Relaxed surfaces of LiNi2Co2 (P-3m1)

Miller indices refer to the conventional cell with roughly a = 2.5 Å, c = 10.2 Å. A slab's termination, or an adsorbate's site, needn't be the most stable one. Unless it was free, the lattice is the bulk crystal's, which may come from another functional.

A (0001) slab (8 Co, 4 Li and 8 Ni atoms, net moment 18.8 μB), relaxed in r2SCAN:
20
Lattice="2.4732 0 0 0 4.2837 0 0 0 34.6269" pbc="T T F"
Li 0 3.882 7.196
Ni 0 1.452 9.137
Ni 1.237 3.567 9.242
Co 1.237 0.737 11.171
Co 0 2.873 11.217
Co 0 1.444 13.148
Co 1.237 3.593 13.151
Ni 1.237 0.73 15.163
Ni 0 2.87 15.161
Li 1.237 2.142 17.314
Li 0 4.283 17.313
Ni 0 1.412 19.464
Ni 1.237 3.555 19.466
Co 1.237 0.698 21.479
Co 0 2.832 21.476
Co 1.237 3.553 23.41
Co 0 1.405 23.456
Ni 0 2.859 25.385
Ni 1.237 0.689 25.49
Li 1.237 2.544 27.431

A (01-11) slab (10 Co, 5 Li and 10 Ni atoms, net moment 24.4 μB), relaxed in r2SCAN:
25
Lattice="2.4732 0 0 -1.2366 10.5042 0 0 0 23.5444" pbc="T T F"
Li 0 0.368 6.732
Co 1.237 6.615 7.149
Ni 0 8.656 7.618
Ni 1.237 2.597 7.775
Co 0 4.647 7.973
Co 0 6.726 9.193
Li 1.237 0.509 9.253
Ni 1.237 8.824 9.654
Ni 0 2.774 9.789
Co 1.237 4.885 10.106
Co 1.237 7.037 11.303
Ni 0 9.115 11.698
Li 0 0.873 11.772
Ni 1.237 3.136 11.846
Co 0 5.214 12.241
Co 0 7.367 13.439
Ni 1.237 9.477 13.755
Ni 0 3.427 13.891
Li 1.237 1.238 14.291
Co 1.237 5.525 14.352
Co 1.237 7.604 15.571
Ni 0 9.654 15.769
Ni 1.237 3.595 15.926
Co 0 5.636 16.395
Li 0 1.379 16.812

A (10-15) slab (28 Co, 14 Li and 28 Ni atoms, net moment 69.1 μB), relaxed in r2SCAN:
70
Lattice="4.9464 0 0 1.2366 14.8472 0 0 0 24.7979" pbc="T T F"
Li 4.962 13.829 6.223
Ni 1.243 0.92 7.14
Ni 3.714 1.195 7.154
Li 2.488 12.531 7.403
Co 1.254 3.269 7.453
Co 3.731 3.528 7.641
Co 2.428 5.267 8.458
Co 5.005 5.298 8.459
Ni 1.209 14.334 8.517
Ni 3.752 14.336 8.518
Li 4.982 10.511 8.785
Ni 2.473 7.577 8.909
Ni 4.965 7.6 8.906
Co 2.479 1.894 9.028
Co 4.958 1.89 9.027
Li 2.509 10.259 9.17
Co 1.24 3.734 9.896
Ni 2.48 12.725 9.926
Ni 4.952 12.767 9.917
Co 3.716 3.74 9.957
Ni 1.245 6.141 10.401
Ni 3.718 6.118 10.366
Co 1.245 0.328 10.471
Co 3.717 0.346 10.487
Li 1.219 8.747 10.771
Li 3.748 8.723 10.768
Co 2.475 2.202 11.436
Co 4.959 2.198 11.428
Ni 1.237 11.174 11.357
Ni 3.732 11.169 11.353
Ni 2.473 4.597 11.895
Ni 4.96 4.599 11.882
Co 1.247 13.599 11.874
Co 3.716 13.601 11.879
Li 2.482 7.113 12.377
Li 4.955 7.113 12.377
Co 1.247 0.625 12.874
Co 3.716 0.626 12.879
Ni 2.49 9.628 12.859
Ni 4.95 9.627 12.871
Co 2.488 12.023 13.317
Co 4.951 12.028 13.325
Ni 1.231 3.057 13.4
Ni 3.726 3.051 13.396
Li 1.215 5.503 13.985
Li 3.744 5.478 13.982
Co 1.246 13.88 14.266
Co 3.718 13.898 14.282
Ni 1.245 8.108 14.387
Ni 3.718 8.084 14.352
Ni 2.483 1.501 14.827
Ni 4.957 1.458 14.836
Co 1.247 10.486 14.796
Co 3.723 10.492 14.857
Li 2.454 3.966 15.583
Co 2.484 12.331 15.725
Co 4.952 12.336 15.726
Ni 2.49 6.649 15.844
Ni 4.945 6.626 15.848
Li 4.928 3.714 15.968
Ni 2.447 14.737 16.235
Ni 4.991 14.738 16.236
Co 4.904 8.927 16.294
Co 2.535 8.959 16.295
Co 1.232 10.697 17.112
Li 2.475 1.694 17.35
Co 3.709 10.957 17.3
Ni 1.249 13.031 17.6
Ni 3.72 13.306 17.613
Li 4.947 0.397 18.53

A (01-14) slab (14 Co, 7 Li and 14 Ni atoms, net moment 34.2 μB), relaxed in r2SCAN:
35
Lattice="2.4732 0 0 0 13.3847 0 0 0 25.5636" pbc="T T F"
Li 0 9.693 6.827
Ni 0 7.181 7.147
Co 1.237 5.184 7.768
Co 1.237 2.799 8.015
Ni 0 0.884 8.743
Ni 1.237 8.617 8.692
Li 1.237 11.734 8.844
Co 0 6.558 9.425
Co 0 4.136 9.58
Ni 0 9.926 10.327
Ni 1.237 2.134 10.378
Li 0 13.205 10.942
Co 1.237 7.916 11.061
Co 1.237 5.498 11.222
Ni 0 3.525 12
Ni 1.237 11.235 11.952
Co 0 9.266 12.705
Li 1.237 1.371 12.782
Co 0 6.861 12.859
Ni 1.237 4.892 13.611
Ni 0 12.602 13.564
Co 1.237 10.628 14.341
Co 1.237 8.211 14.502
Li 0 2.921 14.621
Ni 1.237 0.608 15.186
Ni 0 6.2 15.237
Co 0 11.99 15.984
Co 0 9.569 16.138
Li 1.237 4.393 16.72
Ni 0 1.858 16.821
Ni 1.237 7.51 16.872
Co 1.237 13.328 17.549
Co 1.237 10.943 17.796
Ni 0 8.946 18.417
Li 0 6.433 18.736

A (12-31) slab (26 Co, 13 Li and 26 Ni atoms, net moment 64.4 μB), relaxed in r2SCAN:
65
Lattice="6.5435 0 0 -2.337 10.3153 0 0 0 24.1668" pbc="T T F"
Li -1.351 8.605 6.373
Li 4.093 0.777 6.861
Co 1.485 6.474 7.184
Ni 1.418 2.534 7.35
Co 2.828 4.448 7.463
Ni 2.765 8.494 7.544
Co -0.902 6.454 7.968
Ni 5.704 2.595 8.104
Co 0.507 4.54 8.171
Ni 0.523 8.417 8.205
Li 1.787 0.294 8.33
Co 3.351 6.448 8.645
Ni 3.351 2.47 8.796
Li 5.9 0.319 9.041
Co 4.709 4.491 8.989
Ni -1.824 8.434 8.956
Co 0.971 6.43 9.532
Ni 0.972 2.452 9.636
Co 2.37 4.494 9.797
Ni 2.376 8.432 9.812
Li 3.672 0.321 10.139
Co -1.375 6.448 10.328
Ni 5.158 2.484 10.449
Co 0.025 4.514 10.612
Ni 0.005 8.471 10.558
Li 1.339 0.36 11.134
Co 2.827 6.462 11.121
Ni 2.827 2.521 11.223
Ni 4.212 8.484 11.337
Co 4.223 4.533 11.417
Co 0.466 6.517 11.941
Ni 0.475 2.573 12.031
Li 5.609 0.381 12.083
Ni 1.862 8.504 12.136
Co 1.871 4.561 12.225
Co 4.657 6.544 12.75
Ni 4.669 2.593 12.83
Ni -0.49 8.556 12.944
Li 3.335 0.403 13.033
Co -0.49 4.616 13.046
Ni 2.332 2.607 13.609
Co 2.312 6.564 13.554
Ni 3.722 8.594 13.718
Co 3.712 4.63 13.839
Li 1.002 0.442 14.028
Ni -0.039 2.645 14.354
Co -0.033 6.584 14.37
Ni 1.365 8.626 14.531
Co 1.366 4.648 14.635
Li 5.317 0.443 15.126
Ni 4.161 2.644 15.21
Co 4.172 6.587 15.178
Ni -1.015 8.608 15.371
Co -1.014 4.629 15.522
Li 2.887 0.468 15.837
Ni 1.814 2.661 15.961
Co 1.83 6.537 15.996
Ni 3.177 8.482 16.062
Co 3.239 4.623 16.199
Ni -0.428 2.583 16.623
Co -0.491 6.63 16.703
Ni 0.919 8.544 16.817
Co 0.852 4.604 16.983
Li -1.756 10.301 17.306
Li 3.688 2.473 17.794

A (10-10) slab (20 Co, 10 Li and 20 Ni atoms, net moment 49 μB), relaxed in r2SCAN with the first 16 atoms held:
50
Lattice="4.9464 0 0 0 10.2835 0 0 0 24.0554" pbc="T T F"
Co 1.237 4.166 10.6
Co 3.71 4.166 10.6
Ni 1.237 8.129 10.6
Ni 3.71 8.129 10.6
Li 0 0 11.314
Li 2.473 0 11.314
Ni 1.237 2.155 12.028
Ni 3.71 2.155 12.028
Co 1.237 6.118 12.028
Co 3.71 6.118 12.028
Co 0 4.166 12.742
Co 2.473 4.166 12.742
Ni 0 8.129 12.742
Ni 2.473 8.129 12.742
Li 1.237 0 13.456
Li 3.71 0 13.456
Li 1.237 8.005 6.249
Li 3.71 10.024 6.717
Co 3.71 6.191 7.767
Ni 3.71 2.207 7.906
Ni 1.237 2.289 7.856
Co 1.237 6.101 7.887
Co 2.495 4.181 8.46
Co 4.925 4.181 8.46
Ni 2.483 8.092 8.491
Ni 4.936 8.092 8.491
Li 1.237 0 8.63
Li 3.71 0 9.154
Ni 0.011 2.131 9.915
Ni 2.463 2.131 9.915
Co 2.487 6.1 9.911
Co 4.933 6.1 9.911
Ni 0 2.15 14.14
Ni 2.473 2.15 14.14
Co 0 6.144 14.166
Co 2.473 6.144 14.166
Co 1.237 4.196 14.848
Co 3.71 4.196 14.848
Ni 1.237 8.177 14.875
Ni 3.71 8.177 14.879
Li 0 10.281 16.047
Li 2.473 10.281 16.047
Ni 1.237 2.228 16.184
Ni 3.71 2.228 16.184
Co 1.237 6.068 16.29
Co 3.71 6.068 16.292
Co 0 4.126 16.949
Co 2.473 4.126 16.949
Ni 2.474 7.958 16.906
Ni 4.945 7.958 16.906

A (10-11) slab (10 Co, 5 Li and 10 Ni atoms, net moment 24.5 μB), relaxed in r2SCAN:
25
Lattice="2.4732 0 0 1.2366 10.5042 0 0 0 24.3646" pbc="T T F"
Ni 1.237 2.004 7.229
Li 2.473 9.895 7.541
Co 1.237 5.895 7.916
Co 2.473 3.824 8.13
Ni 2.473 7.648 8.985
Ni 2.473 1.442 9.138
Co 2.473 5.372 9.935
Li 1.237 9.66 9.945
Co 1.237 3.32 10.217
Ni 1.237 7.231 11.032
Ni 1.237 1.089 11.252
Co 1.237 4.967 12.029
Li 2.473 9.194 12.182
Co 2.473 2.917 12.335
Ni 2.473 6.794 13.112
Ni 2.473 0.653 13.333
Co 2.473 4.564 14.148
Co 1.237 2.512 14.429
Li 1.237 8.728 14.419
Ni 1.237 6.442 15.226
Ni 1.237 0.236 15.379
Co 1.237 4.06 16.234
Co 2.473 1.988 16.449
Li 2.473 8.493 16.824
Ni 2.473 5.88 17.136

A (01-12) slab (12 Co, 6 Li and 12 Ni atoms, net moment 29.1 μB), relaxed in r2SCAN:
30
Lattice="2.4732 0 0 0 11.14 0 0 0 24.5135" pbc="T T F"
Li 0 0.029 6.537
Co 0 4.485 7.091
Ni 1.237 2.436 7.213
Co 0 6.858 7.573
Ni 1.237 8.994 7.599
Li 1.237 0.705 8.963
Co 1.237 5.259 8.984
Ni 0 3.107 9.148
Ni 0 9.696 9.505
Co 1.237 7.565 9.584
Co 0 6.04 10.985
Ni 1.237 3.929 11.115
Li 0 1.622 11.17
Ni 1.237 10.529 11.439
Co 0 8.4 11.561
Co 1.237 6.859 12.953
Ni 0 4.729 13.075
Li 1.237 2.496 13.343
Ni 0 0.189 13.398
Co 1.237 9.218 13.528
Co 0 7.693 14.929
Ni 1.237 5.562 15.008
Ni 1.237 1.011 15.366
Co 0 9.999 15.53
Li 0 3.413 15.55
Ni 0 6.264 16.914
Co 1.237 8.4 16.941
Ni 0 1.682 17.301
Co 1.237 10.773 17.423
Li 1.237 4.089 17.977

A (02-23) slab (22 Co, 11 Li and 22 Ni atoms, net moment 53.2 μB), relaxed in r2SCAN:
55
Lattice="2.4732 0 0 -1.2366 21.5473 0 0 0 24.5234" pbc="T T F"
Li 1.237 10.571 6.232
Ni 0 12.899 7.08
Co 1.237 14.948 7.145
Co 1.237 6.446 7.258
Li 0 0.203 7.476
Ni 0 8.525 7.463
Co 1.237 17.271 7.875
Ni 0 19.396 8.123
Co 0 4.603 8.338
Ni 1.237 2.553 8.369
Li 0 11.023 8.708
Ni 1.237 13.372 9.069
Co 0 15.54 9.099
Co 0 6.807 9.274
Ni 1.237 8.944 9.467
Li 1.237 0.626 9.944
Co 0 17.789 9.945
Ni 1.237 19.927 10.085
Ni 0 2.973 10.359
Co 1.237 5.102 10.441
Li 1.237 11.705 11.078
Ni 0 13.998 11.082
Co 1.237 16.119 11.158
Co 1.237 7.371 11.327
Ni 0 9.498 11.454
Co 1.237 18.419 12.001
Ni 0 20.536 12.117
Li 0 1.277 12.262
Ni 1.237 3.566 12.407
Co 0 5.683 12.522
Ni 1.237 14.604 13.069
Co 0 16.732 13.197
Co 0 7.983 13.365
Ni 1.237 10.104 13.441
Li 0 12.397 13.446
Co 0 19 14.083
Ni 1.237 21.129 14.164
Ni 0 4.175 14.438
Li 1.237 1.929 14.58
Co 1.237 6.313 14.579
Ni 0 15.158 15.056
Co 1.237 17.296 15.249
Co 1.237 8.563 15.424
Ni 0 10.73 15.455
Li 1.237 13.079 15.816
Ni 1.237 0.002 16.154
Co 1.237 19.499 16.185
Ni 1.237 4.706 16.4
Co 0 6.831 16.648
Li 0 2.352 17.048
Ni 1.237 15.577 17.061
Co 0 17.656 17.265
Co 0 9.154 17.379
Ni 1.237 11.203 17.443
Li 0 13.531 18.292

A (11-24) slab (20 Co, 10 Li and 20 Ni atoms, net moment 49.2 μB), relaxed in r2SCAN with the first 18 atoms held:
50
Lattice="4.2837 0 0 0 11.4113 0 0 0 25.0234" pbc="T T F"
Ni 2.856 7.326 10.554
Co 3.57 4.977 10.796
Co 2.856 2.682 11.065
Ni 3.57 0.333 11.307
Li 0 9.267 11.488
Ni 0.714 6.79 11.668
Co 1.428 4.441 11.911
Co 0.714 2.146 12.179
Ni 1.428 11.209 12.421
Li 2.142 8.731 12.602
Ni 2.856 6.253 12.782
Co 3.57 3.905 13.025
Co 2.856 1.61 13.293
Ni 3.57 10.673 13.536
Li 0 8.195 13.716
Ni 0.714 5.717 13.897
Co 1.428 3.369 14.139
Co 0.714 1.074 14.408
Li 3.444 2.327 6.591
Li 2.3 10.589 7.039
Ni 0.567 8.382 7.271
Co 1.597 6.35 7.562
Co 0.695 4.146 7.81
Ni 1.384 1.871 8.114
Ni 2.782 8.291 8.314
Co 3.695 6.033 8.541
Co 2.855 3.763 8.737
Li 0.148 10.464 8.756
Ni 3.503 1.395 9.081
Ni 0.702 7.834 9.487
Co 1.48 5.478 9.723
Co 0.686 3.206 9.979
Li 2.228 9.908 10.119
Ni 1.403 0.865 10.241
Ni 1.457 10.142 14.619
Ni 2.869 5.222 14.943
Co 3.608 2.844 15.24
Li 1.979 7.551 15.335
Co 2.776 0.54 15.491
Ni 3.654 9.62 15.664
Ni 0.687 4.677 16.073
Co 1.536 2.339 16.464
Co 0.475 0.166 16.703
Ni 1.612 9.546 16.952
Ni 2.782 4.312 17.05
Li 4.091 7.191 17.173
Co 3.75 2.242 17.503
Co 2.501 0.306 17.812
Ni 3.755 9.814 17.956
Li 1.597 9.642 19.464

A (10-12) slab (24 Co, 12 Li and 24 Ni atoms, net moment 58.9 μB), relaxed in r2SCAN:
60
Lattice="4.9464 0 0 0 11.14 0 0 0 25.9231" pbc="T T F"
Li 0 2.224 6.416
Ni 0 8.283 7.549
Ni 2.473 8.394 7.571
Co 1.288 4.038 8.019
Co 3.658 4.038 8.019
Co 2.473 6.174 8.035
Co 0 6.003 8.08
Li 1.227 10.465 8.356
Li 3.72 10.465 8.356
Ni 1.239 1.76 8.624
Ni 3.708 1.76 8.624
Ni 1.233 7.714 9.485
Ni 3.713 7.714 9.485
Co 0 3.307 9.977
Co 2.473 3.284 10.024
Co 1.249 5.349 10.036
Co 3.697 5.349 10.036
Ni 0 0.871 10.48
Ni 2.473 0.852 10.487
Li 2.473 9.535 10.724
Li 0 9.553 10.746
Ni 0 6.949 11.459
Ni 2.473 6.954 11.466
Co 1.231 2.456 11.932
Co 3.715 2.456 11.932
Co 0 4.558 12.026
Co 2.473 4.562 12.05
Ni 1.237 0.045 12.47
Ni 3.71 0.045 12.47
Li 1.236 8.669 12.962
Li 3.71 8.669 12.962
Ni 1.237 6.153 13.453
Ni 3.71 6.153 13.453
Co 0 1.64 13.898
Co 2.473 1.636 13.873
Co 1.231 3.743 13.991
Co 3.715 3.743 13.991
Ni 0 10.39 14.464
Ni 2.473 10.385 14.457
Li 0 7.785 15.177
Li 2.473 7.803 15.199
Ni 0 5.328 15.444
Ni 2.473 5.346 15.436
Co 1.249 0.849 15.887
Co 3.697 0.849 15.887
Co 0 2.891 15.946
Co 2.473 2.915 15.899
Ni 1.233 9.624 16.438
Ni 3.713 9.624 16.438
Ni 1.239 4.438 17.299
Ni 3.708 4.438 17.299
Li 1.227 6.873 17.567
Li 3.72 6.873 17.567
Co 0 0.195 17.843
Co 2.473 0.025 17.888
Co 1.288 2.16 17.904
Co 3.658 2.16 17.904
Ni 2.473 8.944 18.353
Ni 0 9.055 18.374
Li 0 3.974 19.507
